Relaxed surfaces of Li2PdBr4 (C2/m)

Miller indices refer to the conventional cell with roughly a = 7.8 Å, b = 10.4 Å, c = 4.0 Å, beta = 95.0°. A slab's termination, or an adsorbate's site, needn't be the most stable one. Unless it was free, the lattice is the bulk crystal's, which may come from another functional.

A (20-1) slab (16 Br, 8 Li and 4 Pd atoms), relaxed in r2SCAN+rVV10 with the first 14 atoms held:
28
Lattice="7.4282 0 0 0.1212 7.4272 0 0 0 23.8921" pbc="T T F"
Br 5.572 5.482 10.074
Li 3.778 0.063 10.479
Br 5.565 2.022 10.479
Li 0.124 3.776 10.479
Pd 3.838 3.776 10.479
Br 2.112 5.531 10.479
Br 2.105 2.071 10.883
Br 7.491 7.37 13.009
Li 5.697 1.951 13.413
Br 7.484 3.91 13.413
Li 2.043 5.664 13.413
Pd 5.758 5.664 13.413
Br 4.031 7.419 13.413
Br 4.024 3.959 13.818
Br 3.651 3.592 7.065
Pd 1.922 1.891 7.484
Br 3.655 0.152 7.588
Br 0.211 3.652 7.588
Br 0.175 0.172 7.688
Li 5.618 1.938 7.769
Li 2.03 5.585 7.769
Li 3.857 0.075 16.123
Li 0.138 3.855 16.123
Br 1.871 1.841 16.204
Br 5.82 1.862 16.304
Br 1.957 5.789 16.304
Pd 0.124 0.122 16.408
Br 5.945 5.849 16.828

A (11-1) slab (32 Br, 16 Li and 8 Pd atoms), relaxed in r2SCAN+rVV10 with the first 26 atoms held:
56
Lattice="7.4282 0 0 3.596 12.5367 0 0 0 28.1874" pbc="T T F"
Br 3.645 1.256 11.534
Br 5.443 7.524 11.534
Br 7.614 1.402 11.914
Br 9.412 7.67 11.914
Pd 3.717 5.974 12.355
Li 7.431 5.974 12.355
Pd 5.515 12.242 12.355
Li 9.229 12.242 12.355
Br 5.451 4.277 12.796
Br 7.249 10.545 12.796
Br 1.991 4.423 13.177
Br 3.789 10.691 13.177
Li 3.778 2.692 14.094
Li 5.576 8.96 14.094
Br 5.565 0.961 15.011
Br 7.363 7.229 15.011
Br 2.105 1.107 15.391
Br 3.903 7.375 15.391
Li 1.922 5.679 15.832
Pd 5.636 5.679 15.832
Li 3.72 11.947 15.832
Pd 7.434 11.947 15.832
Br 7.37 3.982 16.273
Br 9.168 10.251 16.273
Br 3.91 4.128 16.654
Br 5.708 10.397 16.654
Li 7.302 3.018 7.928
Br 1.701 1.397 7.951
Br 5.544 1.362 7.997
Br 3.451 7.736 8.007
Br 7.413 7.707 8.166
Pd 9.192 6.158 8.784
Pd 10.961 12.404 8.76
Li 5.399 6.479 9.076
Br 3.553 4.508 9.239
Li 7.208 12.51 9.177
Br 5.282 10.772 9.291
Br 7.476 4.656 9.753
Br 9.253 10.981 9.784
Li 3.476 9.047 10.221
Li 1.929 3.055 10.733
Li 7.424 8.598 17.455
Li 5.878 2.605 17.967
Br 7.528 0.672 18.404
Br 9.306 6.996 18.435
Br 4.071 0.88 18.897
Br 5.8 7.144 18.948
Li 5.741 11.679 19.01
Li 3.955 5.174 19.111
Pd 7.59 5.495 19.403
Pd 9.417 11.785 19.427
Br 1.941 3.946 20.022
Br 5.902 3.917 20.18
Br 3.81 10.291 20.19
Br 7.652 10.255 20.237
Li 9.479 8.635 20.259

A (021) slab (16 Br, 8 Li and 4 Pd atoms), relaxed in r2SCAN+rVV10 with the first 10 atoms held:
28
Lattice="7.4282 0 0 3.7172 6.9117 0 0 0 26.7193" pbc="T T F"
Pd 1.919 1.494 11.783
Li 5.633 1.494 11.783
Li 3.778 4.95 11.783
Br 3.653 0.25 13.017
Br 7.621 0.567 13.273
Br 5.565 3.915 13.446
Br 9.533 4.233 13.702
Pd 3.838 2.988 14.936
Li 7.552 2.988 14.936
Li 5.697 6.444 14.936
Br 1.826 0.965 7.148
Br 5.778 1.204 7.349
Li 7.676 2.652 8.167
Pd 3.804 6.848 8.562
Li 3.718 0.433 8.87
Br 5.553 5.602 9.744
Br 9.496 6.044 10.099
Br 3.653 2.51 10.376
Br 7.597 2.807 10.636
Br 5.588 1.676 16.084
Br 2.105 1.972 16.343
Br 7.406 5.35 16.62
Br 3.922 5.792 16.975
Li 9.468 4.05 17.849
Pd 5.671 4.546 18.157
Li 5.51 1.83 18.553
Br 7.408 3.279 19.37
Br 3.932 3.518 19.572

A (100) slab (16 Br, 8 Li and 4 Pd atoms), relaxed in r2SCAN+rVV10 with the first 10 atoms held:
28
Lattice="3.9823 0 0 0 10.419 0 0 0 30.116" pbc="T T F"
Br 3.58 2.748 13.107
Pd 3.58 5.21 13.107
Br 3.58 7.671 13.107
Br 1.831 0 14.944
Li 1.387 2.605 15.058
Li 1.387 7.814 15.058
Br 0.944 5.21 15.172
Pd 3.177 0 17.009
Br 3.177 2.461 17.009
Br 3.177 7.958 17.009
Br 3.884 10.406 6.651
Li 2.024 8.986 7.408
Br 0.3 7.944 9.032
Br 0.353 2.431 9.144
Pd 0.433 10.417 9.068
Li 2.316 2.538 10.804
Br 2.318 5.225 10.995
Li 1.592 7.736 11.316
Br 1.461 10.384 11.285
Li 1.183 2.526 18.8
Br 1.314 5.175 18.831
Br 0.457 0.016 19.121
Li 0.459 7.747 19.312
Pd 2.341 5.208 21.048
Br 2.422 7.641 20.972
Br 2.475 2.734 21.084
Li 0.751 3.777 22.708
Br 2.873 5.196 23.465
